Relaxed point defects in FeGeSi30 (P1)

Each is one defect in a periodic cell, named by the atoms that it adds and removes. Nearby atoms may have rearranged, and its site needn't be the most stable one. Unless it was free, the lattice is the bulk crystal's, which may come from another functional.

One interstitial Ge atom (Fe2Ge3Si60, charge +1, atomic moments summing to 1 μB), loosely relaxed in r2SCAN:
65
Lattice="5.1526 -2.0226 -8.5232 5.155 -8.7595 -0.0009 -12.0228 -8.759 -0.0014" pbc="T T T"
Si -0.817 -17.483 -8.509
Fe 5.089 -2.076 -8.402
Si -5.17 -12.241 -8.066
Si 2.562 -14.467 -8.013
Si 3.368 -12.25 -8.034
Si 6.007 -5.699 -8.024
Si -4.28 -15.982 -7.453
Si -1.707 -9.415 -7.463
Si -0.873 -7.223 -7.481
Si 6.702 -9.437 -7.308
Si 0.091 -10.885 -7.012
Ge -0.826 -13.109 -6.935
Si 8.528 -10.904 -6.866
Ge 2.561 -4.397 -6.939
Si 0.888 -14.68 -6.395
Si -5.142 -8.107 -6.382
Si 3.363 -8.074 -6.401
Si 4.322 -5.918 -6.4
Si -4.305 -11.782 -5.897
Si 4.257 -11.802 -5.882
Si -3.421 -9.612 -5.843
Si 4.994 -9.589 -5.746
Si -3.409 -15.502 -5.317
Si -2.598 -13.297 -5.333
Si -0.068 -6.717 -5.335
Si 0.815 -4.556 -5.313
Si 1.627 -8.249 -4.853
Si 0.857 -10.451 -4.832
Si -7.721 -10.435 -4.776
Si -6.848 -8.26 -4.777
Si -6.843 -14.161 -4.277
Si -6.006 -11.957 -4.294
Si 2.563 -11.967 -4.28
Si -3.446 -5.4 -4.248
Si -5.137 -15.681 -3.734
Si -2.572 -9.102 -3.707
Si 6.019 -9.104 -3.682
Si -1.738 -6.915 -3.719
Si -1.73 -12.807 -3.204
Si -0.865 -10.621 -3.23
Si 1.704 -4.052 -3.197
Si 2.578 -1.867 -3.195
Si 2.573 -7.814 -2.754
Si -0.016 -14.322 -2.675
Si 3.45 -5.567 -2.696
Si -5.988 -7.752 -2.645
Si -5.121 -11.446 -2.164
Si -1.719 -2.721 -2.139
Si 4.377 -9.316 -2.016
Si -4.25 -9.247 -2.046
Si -4.287 -15.177 -1.607
Si -3.442 -12.98 -1.606
Si -0.868 -6.427 -1.593
Si -0.007 -4.241 -1.601
Si -8.581 -10.091 -1.085
Si -0.022 -10.147 -1.084
Si 0.844 -7.963 -1.058
Si -7.717 -7.91 -1.071
Si -6.829 -11.547 -0.577
Si -3.449 -2.914 -0.571
Si -7.63 -13.735 -0.546
Si -4.304 -5.099 -0.545
Ge 3.519 -7.336 -0.434
Fe -3.422 -8.771 -0.011
Si -2.611 -6.682 -0.011

One interstitial Ge atom (Fe2Ge3Si60, charge -1, atomic moments summing to 1.1 μB), relaxed in r2SCAN:
65
Lattice="5.1526 -2.0226 -8.5232 5.155 -8.7595 -0.0009 -12.0228 -8.759 -0.0014" pbc="T T T"
Si 2.536 -8.693 -8.517
Si 2.585 -14.453 -8.013
Si -5.117 -12.309 -7.996
Si 3.363 -12.221 -8.028
Si 6.02 -5.725 -7.976
Si -4.281 -15.997 -7.454
Si 6.845 -9.407 -7.465
Si -0.856 -7.21 -7.475
Si -1.689 -9.407 -7.438
Si 0.111 -10.886 -7.003
Si 8.578 -10.885 -6.985
Ge -0.816 -13.127 -6.948
Ge 2.579 -4.369 -6.915
Ge -6.147 -10.41 -6.661
Si 0.913 -14.667 -6.399
Si -5.156 -8.1 -6.404
Si 3.418 -8.102 -6.4
Si 4.316 -5.919 -6.377
Si 4.267 -11.774 -5.881
Si 5.143 -9.597 -5.874
Si -4.18 -11.867 -5.819
Si -3.395 -9.608 -5.803
Si -3.429 -15.514 -5.306
Si -2.502 -13.36 -5.267
Si -0.035 -6.723 -5.332
Si 0.812 -4.535 -5.309
Si 0.865 -10.434 -4.815
Si 1.681 -8.231 -4.827
Si -7.849 -10.426 -4.706
Si -6.869 -8.257 -4.728
Si -6.02 -11.953 -4.26
Si 2.571 -11.953 -4.268
Si -3.428 -5.393 -4.256
Si -6.879 -14.144 -4.237
Si -5.158 -15.671 -3.727
Si -2.552 -9.089 -3.662
Si 5.964 -9.085 -3.744
Si -1.717 -6.902 -3.704
Si -1.679 -12.83 -3.151
Si -0.85 -10.627 -3.2
Si 1.664 -4.044 -3.173
Si 2.473 -1.843 -3.118
Si 2.521 -7.73 -2.71
Si 3.392 -5.556 -2.676
Si -5.995 -7.749 -2.596
Si -5.123 -5.576 -2.639
Si 4.256 -9.173 -2.162
Si -5.126 -11.46 -2.126
Si 3.437 -11.402 -2.143
Si -4.262 -9.253 -2.037
Si -4.301 -15.198 -1.589
Si -3.434 -13 -1.599
Si -0.876 -6.407 -1.57
Si -0.039 -4.196 -1.568
Si -0.013 -10.101 -1.068
Si 0.854 -7.91 -1.078
Si -8.564 -10.138 -1.036
Si -7.728 -7.935 -1.028
Si -6.86 -11.677 -0.573
Si 1.719 -11.628 -0.561
Si -7.734 -13.863 -0.547
Si -4.274 -5.065 -0.523
Si -6.108 -15.516 -0.12
Fe -0.053 -0.174 -0.085
Fe -3.432 -8.76 -0.017

One interstitial Si atom (Fe2Ge2Si61, charge +2), loosely relaxed in r2SCAN:
65
Lattice="5.1526 -2.0226 -8.5232 5.155 -8.7595 -0.0009 -12.0228 -8.759 -0.0014" pbc="T T T"
Si -0.856 -17.407 -8.518
Fe 1.737 -10.803 -8.52
Fe 10.226 -10.728 -8.518
Si 2.562 -14.469 -8.013
Si 3.385 -12.256 -8.023
Si -5.25 -12.234 -8.022
Si 6.009 -5.716 -8.012
Si -4.262 -16 -7.454
Si -1.71 -9.419 -7.451
Si -0.877 -7.228 -7.487
Si 6.77 -9.45 -7.338
Si 0.088 -10.887 -7.003
Ge -0.831 -13.113 -6.923
Si 8.612 -10.911 -6.938
Ge 2.592 -4.394 -6.95
Si 0.889 -14.683 -6.396
Si -5.141 -8.115 -6.376
Si 3.379 -8.09 -6.408
Si 4.325 -5.935 -6.385
Si -4.307 -11.796 -5.885
Si 4.276 -11.809 -5.872
Si -3.425 -9.624 -5.838
Si 5.027 -9.6 -5.765
Si -0.066 -6.709 -5.351
Si -3.393 -15.518 -5.312
Si -2.598 -13.305 -5.323
Si 0.847 -4.554 -5.312
Si 1.618 -8.249 -4.877
Si 0.853 -10.456 -4.817
Si -7.705 -10.446 -4.799
Si -6.838 -8.271 -4.765
Si -6.827 -14.187 -4.261
Si -6.008 -11.974 -4.277
Si 2.568 -11.966 -4.279
Si -3.452 -5.399 -4.243
Si -5.121 -15.699 -3.731
Si -2.58 -9.099 -3.699
Si 6.024 -9.115 -3.686
Si -1.731 -6.913 -3.721
Si -1.744 -12.802 -3.191
Si -0.872 -10.618 -3.22
Si 1.716 -4.075 -3.176
Si 2.581 -1.884 -3.207
Si 2.559 -7.833 -2.77
Si -0.025 -14.32 -2.669
Si 3.469 -5.599 -2.665
Si -5.997 -7.751 -2.63
Si -5.153 -11.433 -2.145
Si 4.316 -9.292 -2.057
Si -1.721 -2.725 -2.133
Si -4.259 -9.242 -2.031
Si -4.292 -15.169 -1.605
Si -3.464 -12.964 -1.597
Si -0.855 -6.423 -1.592
Si -0.003 -4.236 -1.592
Si -0.01 -10.157 -1.077
Si -8.639 -10.056 -1.08
Si 0.866 -7.969 -1.055
Si -7.732 -7.899 -1.055
Si -6.877 -11.505 -0.566
Si -3.445 -2.927 -0.566
Si -7.629 -13.714 -0.519
Si 3.493 -7.294 -0.506
Si -4.303 -5.109 -0.543
Si -2.606 -6.693 -0.016

One interstitial Si atom (Fe2Ge2Si61, charge -2, atomic moments summing to 1.8 μB), loosely relaxed in r2SCAN:
65
Lattice="5.1526 -2.0226 -8.5232 5.155 -8.7595 -0.0009 -12.0228 -8.759 -0.0014" pbc="T T T"
Si 2.536 -8.71 -8.508
Si 2.584 -14.438 -8.01
Si -5.186 -12.301 -7.994
Si 3.366 -12.207 -8.019
Si 6.031 -5.738 -7.961
Si 6.885 -9.453 -7.456
Si -1.698 -9.417 -7.454
Si 7.74 -7.263 -7.453
Si -0.87 -7.217 -7.476
Si 0.113 -10.883 -7.001
Si 8.639 -10.943 -7.035
Ge -0.818 -13.123 -6.949
Ge 2.57 -4.384 -6.901
Si -6.142 -10.363 -6.703
Si 0.004 -16.821 -6.411
Si 0.923 -14.653 -6.382
Si 3.427 -8.121 -6.389
Si 4.314 -5.936 -6.372
Si 4.272 -11.782 -5.87
Si 5.164 -9.607 -5.862
Si -4.223 -11.862 -5.847
Si -3.43 -9.615 -5.836
Si -3.432 -15.512 -5.311
Si -2.519 -13.342 -5.277
Si -0.03 -6.742 -5.333
Si 0.811 -4.555 -5.298
Si -7.833 -10.442 -4.76
Si 0.866 -10.439 -4.811
Si -6.873 -8.273 -4.763
Si 1.696 -8.24 -4.804
Si 2.568 -11.965 -4.262
Si -6.029 -11.945 -4.29
Si -6.875 -14.15 -4.23
Si -3.427 -5.393 -4.246
Si -5.149 -15.672 -3.71
Si -2.58 -9.096 -3.68
Si 5.952 -9.086 -3.711
Si -1.72 -6.917 -3.712
Si -1.678 -12.811 -3.165
Si -0.856 -10.612 -3.203
Si 1.673 -4.041 -3.166
Si 2.492 -1.832 -3.135
Si 2.553 -7.743 -2.685
Si 3.403 -5.553 -2.653
Si -6.001 -7.757 -2.617
Si -5.137 -5.575 -2.641
Si -5.143 -11.459 -2.139
Si 3.422 -11.434 -2.144
Si 4.243 -9.24 -2.121
Si -4.277 -9.26 -2.048
Si -4.295 -15.156 -1.574
Si -3.424 -12.97 -1.609
Si -0.883 -6.416 -1.571
Si -0.031 -4.207 -1.558
Si -0.011 -10.096 -1.064
Si 0.861 -7.904 -1.073
Si -8.601 -10.119 -1.024
Si -7.74 -7.926 -1.049
Si -6.881 -11.645 -0.579
Si -3.446 -2.889 -0.553
Si -7.713 -13.839 -0.523
Si -4.282 -5.087 -0.519
Si -6.057 -15.436 -0.056
Fe 0.003 -0.075 -0.086
Fe -3.441 -8.768 -0.027

One interstitial Si atom (Fe2Ge2Si61, charge +1, atomic moments summing to 0.9 μB), loosely relaxed in r2SCAN:
65
Lattice="5.1526 -2.0226 -8.5232 5.155 -8.7595 -0.0009 -12.0228 -8.759 -0.0014" pbc="T T T"
Si -0.844 -17.505 -8.514
Fe 5.053 -2.067 -8.392
Si -5.179 -12.229 -8.08
Si 2.565 -14.468 -8.015
Si 3.371 -12.248 -8.035
Si 6.016 -5.698 -8.028
Si -4.274 -15.997 -7.467
Si -1.708 -9.415 -7.461
Si -0.87 -7.225 -7.479
Si 6.716 -9.422 -7.336
Si 0.09 -10.885 -7.01
Ge -0.824 -13.114 -6.936
Si 8.511 -10.882 -6.885
Ge 2.567 -4.39 -6.947
Si 0.89 -14.684 -6.397
Si -5.148 -8.11 -6.391
Si 3.366 -8.071 -6.395
Si 4.326 -5.915 -6.402
Si -4.307 -11.784 -5.906
Si 4.261 -11.795 -5.883
Si -3.426 -9.612 -5.845
Si 5.008 -9.583 -5.753
Si -3.41 -15.507 -5.325
Si -2.6 -13.299 -5.338
Si -0.059 -6.72 -5.332
Si 0.819 -4.552 -5.316
Si -7.723 -10.433 -4.788
Si 0.858 -10.447 -4.827
Si -6.847 -8.26 -4.779
Si 1.64 -8.245 -4.831
Si -6.846 -14.162 -4.275
Si -6.008 -11.958 -4.3
Si 2.567 -11.961 -4.278
Si -3.442 -5.398 -4.249
Si -5.138 -15.682 -3.738
Si -2.576 -9.101 -3.706
Si 6.011 -9.101 -3.675
Si -1.734 -6.913 -3.717
Si -1.731 -12.812 -3.205
Si -0.869 -10.621 -3.229
Si 1.704 -4.053 -3.196
Si 2.575 -1.867 -3.2
Si -0.013 -14.323 -2.676
Si 2.587 -7.799 -2.715
Si 3.447 -5.571 -2.685
Si -5.989 -7.752 -2.645
Si -5.126 -11.454 -2.164
Si -1.72 -2.705 -2.135
Si -4.255 -9.251 -2.043
Si 4.365 -9.288 -1.994
Si -4.296 -15.188 -1.604
Si -3.445 -12.989 -1.606
Si -0.862 -6.423 -1.59
Si -0.011 -4.231 -1.601
Si -8.575 -10.101 -1.088
Si -0.02 -10.139 -1.085
Si 0.861 -7.954 -1.053
Si -7.717 -7.916 -1.069
Si -6.834 -11.57 -0.575
Si -3.453 -2.913 -0.573
Si -7.644 -13.774 -0.549
Si -4.303 -5.099 -0.544
Si 3.562 -7.355 -0.418
Fe -3.422 -8.771 -0.009
Si -2.609 -6.682 -0.007

One interstitial Si atom (Fe2Ge2Si61, charge -1, atomic moments summing to 1 μB), loosely relaxed in r2SCAN:
65
Lattice="5.1526 -2.0226 -8.5232 5.155 -8.7595 -0.0009 -12.0228 -8.759 -0.0014" pbc="T T T"
Si 2.535 -8.694 -8.514
Si 2.573 -14.455 -8.01
Si -5.098 -12.294 -7.963
Si 3.361 -12.223 -8.028
Si 6.018 -5.71 -7.969
Si -4.288 -15.997 -7.458
Si 6.859 -9.417 -7.459
Si -0.867 -7.215 -7.48
Si -1.692 -9.416 -7.449
Ge -0.82 -13.139 -6.955
Si 0.107 -10.896 -7.005
Si 8.625 -10.882 -7.008
Ge 2.582 -4.357 -6.92
Si -6.137 -10.416 -6.668
Si 0.9 -14.692 -6.399
Si -5.18 -8.142 -6.401
Si 3.418 -8.105 -6.397
Si 4.31 -5.919 -6.377
Si 4.266 -11.774 -5.883
Si 5.146 -9.598 -5.866
Si -4.186 -11.854 -5.809
Si -3.402 -9.612 -5.812
Si -3.432 -15.507 -5.314
Si -2.502 -13.353 -5.268
Si -0.026 -6.726 -5.342
Si 0.815 -4.531 -5.311
Si 0.862 -10.439 -4.817
Si 1.686 -8.237 -4.816
Si -7.834 -10.419 -4.738
Si -6.879 -8.261 -4.733
Si 2.572 -11.954 -4.268
Si -6.031 -11.943 -4.286
Si -3.432 -5.398 -4.259
Si -6.88 -14.143 -4.238
Si -5.152 -15.666 -3.727
Si -2.561 -9.084 -3.666
Si 5.954 -9.074 -3.727
Si -1.711 -6.9 -3.713
Si -1.678 -12.825 -3.153
Si -0.855 -10.619 -3.201
Si 1.663 -4.024 -3.176
Si 2.48 -1.825 -3.127
Si 2.525 -7.721 -2.7
Si 3.387 -5.54 -2.676
Si -5.987 -7.75 -2.604
Si -5.125 -5.572 -2.638
Si -5.131 -11.466 -2.143
Si 3.434 -11.398 -2.137
Si 4.253 -9.16 -2.117
Si -4.266 -9.261 -2.038
Si -4.308 -15.201 -1.58
Si -3.436 -13 -1.602
Si -0.887 -6.394 -1.572
Si -0.035 -4.185 -1.564
Si -0.013 -10.089 -1.068
Si 0.847 -7.892 -1.076
Si -8.562 -10.139 -1.037
Si -7.725 -7.938 -1.042
Si -6.861 -11.689 -0.583
Si 1.711 -11.63 -0.561
Si -7.729 -13.881 -0.541
Si -4.277 -5.072 -0.52
Si -6.11 -15.549 -0.099
Fe -3.434 -8.763 -0.017
Fe -0.003 -0.192 -0.047

Fe in place of one Ge atom (Fe3GeSi60, charge +2, atomic moments summing to 4.3 μB), loosely relaxed in r2SCAN:
64
Lattice="5.1526 -2.0226 -8.5232 5.155 -8.7595 -0.0009 -12.0228 -8.759 -0.0014" pbc="T T T"
Fe 1.709 -10.753 -8.514
Fe 5.059 -2.036 -8.37
Si 2.552 -14.458 -7.995
Si -5.16 -12.344 -8.02
Si 3.322 -12.221 -8.003
Si 5.926 -5.735 -7.985
Si -0.903 -7.255 -7.469
Si 7.694 -7.286 -7.455
Si 6.899 -9.508 -7.439
Si -1.731 -9.44 -7.45
Si 0.082 -10.886 -6.983
Ge -0.856 -13.109 -6.933
Si 3.294 -2.554 -6.943
Si 0.873 -14.664 -6.384
Si -5.157 -8.1 -6.407
Si 3.405 -8.056 -6.4
Si 4.177 -5.812 -6.342
Si 1.197 -4.573 -6.032
Si -4.334 -11.781 -5.88
Si 4.396 -11.818 -5.898
Si 5.139 -9.591 -5.859
Si -3.445 -9.607 -5.846
Si 0.095 -6.666 -5.416
Si -3.446 -15.514 -5.347
Si -2.62 -13.311 -5.324
Fe 3.305 -4.02 -4.985
Si -7.752 -10.457 -4.887
Si 0.928 -10.461 -4.815
Si -6.861 -8.258 -4.81
Si 1.726 -8.261 -4.789
Si -6.816 -14.161 -4.196
Si 2.651 -11.976 -4.217
Si -6.013 -11.944 -4.249
Si -3.415 -5.39 -4.248
Si -1.646 -6.865 -3.788
Si -5.127 -15.726 -3.72
Si -2.519 -9.07 -3.742
Si 5.964 -9.121 -3.703
Si 1.678 -4.035 -3.258
Si -1.734 -12.794 -3.21
Si -0.833 -10.626 -3.233
Si 2.559 -1.847 -3.234
Si -0.011 -14.309 -2.686
Si -5.993 -7.757 -2.659
Si 3.41 -5.555 -2.669
Si 2.55 -7.739 -2.634
Si -5.134 -11.405 -2.118
Si -4.215 -9.209 -2.057
Si 4.254 -9.283 -2.048
Si -1.82 -2.7 -1.95
Si -4.297 -15.157 -1.593
Si -3.446 -12.96 -1.6
Si -0.89 -6.442 -1.603
Si -0.071 -4.241 -1.62
Si -8.608 -10.095 -1.1
Si -0.062 -10.112 -1.061
Si -7.726 -7.912 -1.076
Si 0.832 -7.935 -1.043
Si -6.881 -11.618 -0.564
Si -7.767 -13.788 -0.532
Si -4.347 -5.078 -0.52
Si -3.586 -2.857 -0.25
Si -6.039 -15.341 -0.026
Si -2.631 -6.638 -0.005

Fe in place of one Ge atom (Fe3GeSi60, charge -2, atomic moments summing to 3.4 μB), loosely relaxed in r2SCAN:
64
Lattice="5.1526 -2.0226 -8.5232 5.155 -8.7595 -0.0009 -12.0228 -8.759 -0.0014" pbc="T T T"
Si 2.536 -8.689 -8.516
Fe 10.174 -10.759 -8.375
Si 2.574 -14.468 -7.993
Si 3.394 -12.253 -8.033
Si -5.326 -12.208 -8.046
Si 6.011 -5.708 -7.981
Si -0.849 -7.223 -7.451
Si 7.727 -7.244 -7.478
Si -1.712 -9.413 -7.443
Si 6.85 -9.423 -7.44
Si 0.091 -10.881 -7.011
Fe 2.669 -4.408 -7.033
Ge -0.852 -13.118 -6.936
Si 3.37 -2.219 -6.882
Si -0.028 -16.873 -6.435
Si 0.871 -14.692 -6.391
Si 3.43 -8.104 -6.382
Si 4.329 -5.928 -6.369
Si -4.34 -11.79 -5.91
Si 4.31 -11.81 -5.895
Si -3.46 -9.608 -5.856
Si 5.136 -9.614 -5.822
Si 0.954 -4.506 -5.38
Si -3.457 -15.509 -5.33
Si -2.628 -13.303 -5.32
Si 0.031 -6.695 -5.321
Si -7.747 -10.443 -4.784
Si 0.878 -10.44 -4.822
Si -6.875 -8.263 -4.798
Si 1.726 -8.25 -4.771
Si -6.017 -11.957 -4.269
Si 2.597 -11.964 -4.297
Si -3.434 -5.395 -4.259
Si -6.864 -14.166 -4.236
Si -5.149 -15.68 -3.7
Si -2.593 -9.089 -3.726
Si 5.975 -9.102 -3.668
Si -1.704 -6.904 -3.732
Si -1.725 -12.801 -3.204
Si -0.874 -10.603 -3.241
Si 1.693 -4.056 -3.194
Si 2.55 -1.853 -3.172
Si -6.032 -7.772 -2.654
Si -5.173 -5.59 -2.676
Si 3.418 -5.578 -2.659
Si 2.6 -7.787 -2.62
Si 3.428 -11.439 -2.153
Si -5.161 -11.437 -2.123
Si -4.27 -9.232 -2.036
Si 4.343 -9.26 -1.932
Si -4.291 -15.16 -1.576
Si -3.441 -12.962 -1.599
Si -0.872 -6.418 -1.583
Si -0.025 -4.208 -1.58
Si -0.017 -10.127 -1.105
Si 0.847 -7.932 -1.057
Si -8.642 -10.111 -1.029
Si -7.741 -7.929 -1.044
Si -6.907 -11.655 -0.558
Si 1.701 -11.664 -0.584
Si -4.311 -5.089 -0.552
Si -7.717 -13.868 -0.534
Si -6.04 -15.482 -0.04
Fe -3.412 -8.767 -0.008

Fe in place of one Ge atom (Fe3GeSi60, charge -4, atomic moments summing to 2.2 μB), loosely relaxed in r2SCAN:
64
Lattice="5.1526 -2.0226 -8.5232 5.155 -8.7595 -0.0009 -12.0228 -8.759 -0.0014" pbc="T T T"
Fe 1.734 -10.818 -8.45
Si -1.151 -17.667 -8.356
Si 3.48 -12.202 -8.105
Si 2.597 -14.408 -8.022
Si -5.585 -12.072 -7.98
Si 6.063 -5.666 -7.988
Fe 4.377 -2.091 -7.78
Si 7.352 -9.602 -7.542
Si -0.853 -7.199 -7.479
Si 7.733 -7.249 -7.493
Si -1.802 -9.369 -7.419
Si 3.032 -3.985 -7.271
Si -0.001 -10.792 -7.013
Ge -0.859 -13.062 -6.938
Si 4.296 -5.871 -6.463
Si -0.054 -16.786 -6.416
Si 0.894 -14.624 -6.412
Si 3.551 -8.137 -6.448
Si -4.33 -11.785 -5.943
Si 4.4 -11.751 -5.945
Si 5.39 -9.608 -5.922
Si -3.512 -9.561 -5.825
Si -7.53 -10.395 -5.472
Si 1.075 -4.438 -5.466
Si 0.146 -6.652 -5.395
Si -3.483 -15.481 -5.317
Si -2.63 -13.282 -5.32
Fe 3.362 -3.595 -4.957
Si 0.877 -10.421 -4.851
Si -1.733 -16.98 -4.775
Si 1.817 -8.253 -4.824
Si -6.865 -14.125 -4.289
Si 1.763 -14.122 -4.274
Si -6.017 -11.89 -4.313
Si 2.644 -11.921 -4.337
Si -1.615 -6.868 -3.767
Si -5.188 -15.697 -3.676
Si -2.561 -9.057 -3.712
Si 5.939 -9.132 -3.609
Si 2.633 -1.836 -3.356
Si -1.772 -12.797 -3.178
Si -0.841 -10.6 -3.215
Si 1.698 -4.038 -3.182
Si -0.001 -14.307 -2.674
Si 2.645 -7.781 -2.663
Si -6.023 -7.755 -2.617
Si 3.43 -5.548 -2.648
Si 3.452 -11.387 -2.177
Si -5.198 -11.386 -2.128
Si -4.216 -9.198 -1.987
Si 4.293 -9.207 -1.692
Si -3.539 -13.001 -1.561
Si -0.825 -6.41 -1.587
Si -0.026 -4.18 -1.581
Si -4.478 -15.221 -1.46
Si -8.774 -10.074 -1.078
Si 0.088 -10.1 -1.104
Si -7.801 -7.904 -1.045
Si 0.939 -7.886 -1.043
Si -6.967 -11.562 -0.559
Si -3.377 -2.883 -0.55
Si -7.682 -13.808 -0.51
Si -4.257 -5.083 -0.53
Si -2.594 -6.717 -0.026

Fe in place of one Ge atom (Fe3GeSi60, charge +1, atomic moments summing to 4.9 μB), loosely relaxed in r2SCAN:
64
Lattice="5.1526 -2.0226 -8.5232 5.155 -8.7595 -0.0009 -12.0228 -8.759 -0.0014" pbc="T T T"
Fe 1.707 -10.748 -8.52
Fe 5.061 -2.037 -8.355
Si 2.564 -14.457 -8
Si -5.163 -12.34 -8.016
Si 3.317 -12.21 -8.007
Si 5.946 -5.735 -7.978
Si -1.721 -9.431 -7.452
Si 7.703 -7.297 -7.454
Si -0.888 -7.249 -7.473
Si 6.921 -9.536 -7.45
Si 0.088 -10.881 -6.982
Si 3.309 -2.646 -6.964
Ge -0.849 -13.11 -6.931
Si 0.878 -14.672 -6.398
Si -5.163 -8.109 -6.412
Si 3.427 -8.039 -6.412
Si 4.173 -5.771 -6.355
Si 1.171 -4.562 -6.001
Si -4.325 -11.799 -5.871
Si 4.385 -11.814 -5.901
Si -3.445 -9.618 -5.857
Si 5.15 -9.594 -5.864
Si 0.087 -6.665 -5.413
Si -3.456 -15.516 -5.341
Si -2.61 -13.318 -5.318
Fe 3.297 -4.003 -4.974
Si -7.759 -10.48 -4.884
Si -1.72 -17.028 -4.819
Si 0.932 -10.455 -4.814
Si 1.729 -8.253 -4.816
Si -3.41 -5.386 -4.26
Si -6.823 -14.18 -4.205
Si -6.012 -11.958 -4.248
Si 2.651 -11.97 -4.212
Si -1.65 -6.868 -3.78
Si -5.131 -15.73 -3.709
Si -2.531 -9.072 -3.748
Si 5.964 -9.127 -3.696
Si 1.67 -4.034 -3.259
Si -1.718 -12.8 -3.205
Si -0.839 -10.622 -3.242
Si 2.558 -1.851 -3.212
Si 0.003 -14.323 -2.693
Si -6.009 -7.763 -2.659
Si 2.535 -7.742 -2.655
Si 3.4 -5.555 -2.666
Si -5.134 -11.408 -2.119
Si -4.222 -9.207 -2.059
Si 4.247 -9.25 -2.026
Si -1.823 -2.678 -1.94
Si -4.294 -15.153 -1.59
Si -3.442 -12.957 -1.606
Si -0.886 -6.425 -1.6
Si -0.071 -4.223 -1.608
Si -8.601 -10.095 -1.084
Si -0.071 -10.115 -1.071
Si -7.734 -7.913 -1.063
Si 0.827 -7.939 -1.05
Si -6.878 -11.617 -0.564
Si -7.764 -13.783 -0.538
Si -4.339 -5.061 -0.53
Si -3.594 -2.831 -0.221
Si -6.051 -15.34 -0.04
Si -2.63 -6.631 -0.005

Fe in place of one Ge atom (Fe3GeSi60, charge -1, atomic moments summing to 4.8 μB), relaxed in r2SCAN:
64
Lattice="5.1526 -2.0226 -8.5232 5.155 -8.7595 -0.0009 -12.0228 -8.759 -0.0014" pbc="T T T"
Si -0.977 -17.563 -8.494
Fe 1.733 -10.776 -8.522
Si 2.533 -8.675 -8.523
Fe 4.98 -2.19 -8.394
Si 2.567 -14.477 -7.99
Si -5.2 -12.28 -8.046
Si 3.363 -12.249 -8.032
Si 5.956 -5.703 -8.002
Si -4.315 -15.962 -7.46
Si -1.716 -9.416 -7.44
Si 6.786 -9.358 -7.447
Si -0.853 -7.23 -7.449
Fe 2.823 -4.239 -7.13
Si 0.089 -10.885 -7.004
Ge -0.851 -13.12 -6.932
Si 8.507 -10.794 -6.82
Si -0.035 -16.876 -6.421
Si 0.867 -14.694 -6.391
Si 3.403 -8.09 -6.382
Si 4.272 -5.898 -6.348
Si -4.338 -11.79 -5.885
Si 4.337 -11.814 -5.908
Si -3.461 -9.607 -5.852
Si 5.106 -9.602 -5.838
Si 1.038 -4.503 -5.5
Si -3.459 -15.501 -5.309
Si -2.621 -13.303 -5.31
Si 0.046 -6.671 -5.341
Si 0.879 -10.45 -4.819
Si 1.706 -8.252 -4.773
Si -6.859 -8.233 -4.768
Si -7.731 -10.408 -4.726
Si -6.027 -11.966 -4.267
Si 2.603 -11.974 -4.294
Si -3.431 -5.401 -4.262
Si -6.853 -14.181 -4.233
Si -5.147 -15.691 -3.681
Si -2.58 -9.084 -3.731
Si 5.987 -9.112 -3.702
Si -1.692 -6.892 -3.744
Si 1.716 -4.066 -3.256
Si -1.736 -12.817 -3.183
Si -0.882 -10.616 -3.239
Si 2.55 -1.864 -3.167
Si -5.158 -5.576 -2.671
Si 3.426 -5.578 -2.659
Si -6.011 -7.757 -2.625
Si 2.589 -7.776 -2.625
Si -5.138 -11.457 -2.129
Si -1.743 -2.71 -2.126
Si 4.321 -9.295 -2.047
Si -4.251 -9.24 -2.03
Si -3.461 -13.011 -1.578
Si -0.871 -6.424 -1.592
Si -0.013 -4.226 -1.627
Si -4.347 -15.215 -1.525
Si -0.04 -10.122 -1.101
Si 0.844 -7.938 -1.061
Si -8.585 -10.134 -1.047
Si -7.738 -7.934 -1.037
Si -6.871 -11.672 -0.562
Si -7.734 -13.864 -0.523
Si 1.665 -11.64 -0.53
Si -4.314 -5.077 -0.542

Fe in place of one Ge atom (Fe3GeSi60, charge -3, atomic moments summing to 3.1 μB), loosely relaxed in r2SCAN:
64
Lattice="5.1526 -2.0226 -8.5232 5.155 -8.7595 -0.0009 -12.0228 -8.759 -0.0014" pbc="T T T"
Si -1.123 -17.642 -8.388
Si 2.586 -14.426 -8.007
Si 3.412 -12.198 -8.031
Si -5.552 -12.088 -7.987
Si 6.064 -5.665 -7.988
Fe 4.37 -2.095 -7.779
Si 7.325 -9.597 -7.517
Si -1.733 -9.386 -7.461
Si 7.729 -7.255 -7.493
Si -0.84 -7.196 -7.463
Si 3.02 -3.99 -7.278
Ge -0.846 -13.096 -6.955
Si 0.088 -10.854 -7.025
Si 4.292 -5.863 -6.47
Si -0.038 -16.822 -6.433
Si 0.891 -14.657 -6.403
Si 3.559 -8.124 -6.424
Si -4.306 -11.791 -5.956
Si 4.395 -11.748 -5.905
Si -3.464 -9.585 -5.851
Si 5.391 -9.604 -5.914
Si -7.587 -10.436 -5.376
Si 0.136 -6.66 -5.367
Si 1.049 -4.452 -5.423
Si -3.459 -15.482 -5.334
Si -2.608 -13.279 -5.32
Fe 3.316 -3.737 -4.958
Si -1.731 -17.013 -4.796
Si 0.895 -10.416 -4.84
Si 1.819 -8.246 -4.811
Si -6.867 -14.11 -4.3
Si -5.991 -11.884 -4.323
Si 2.637 -11.923 -4.311
Si -3.39 -5.367 -4.273
Si -1.627 -6.869 -3.76
Si -5.177 -15.69 -3.696
Si -2.551 -9.058 -3.727
Si 5.954 -9.127 -3.615
Si -9.369 -10.583 -3.348
Si -1.771 -12.808 -3.166
Si -0.856 -10.611 -3.221
Si 1.686 -3.986 -3.158
Si 0.01 -14.299 -2.677
Si 2.638 -7.756 -2.651
Si 3.419 -5.517 -2.666
Si -6.039 -7.734 -2.642
Si 3.422 -11.363 -2.155
Si -5.194 -11.398 -2.137
Si -4.261 -9.202 -2.053
Si 4.302 -9.194 -1.73
Si -3.537 -13 -1.557
Si -0.819 -6.399 -1.593
Si -0.045 -4.157 -1.573
Si -4.469 -15.217 -1.475
Si -8.765 -10.078 -1.068
Si 0.019 -10.062 -1.098
Si -7.796 -7.91 -1.06
Si 0.931 -7.875 -1.029
Si -6.965 -11.573 -0.577
Si -7.693 -13.812 -0.52
Si -4.27 -5.06 -0.527
Si -3.418 -2.851 -0.524
Fe -3.407 -8.735 -0.019
Si -2.567 -6.651 -0.015
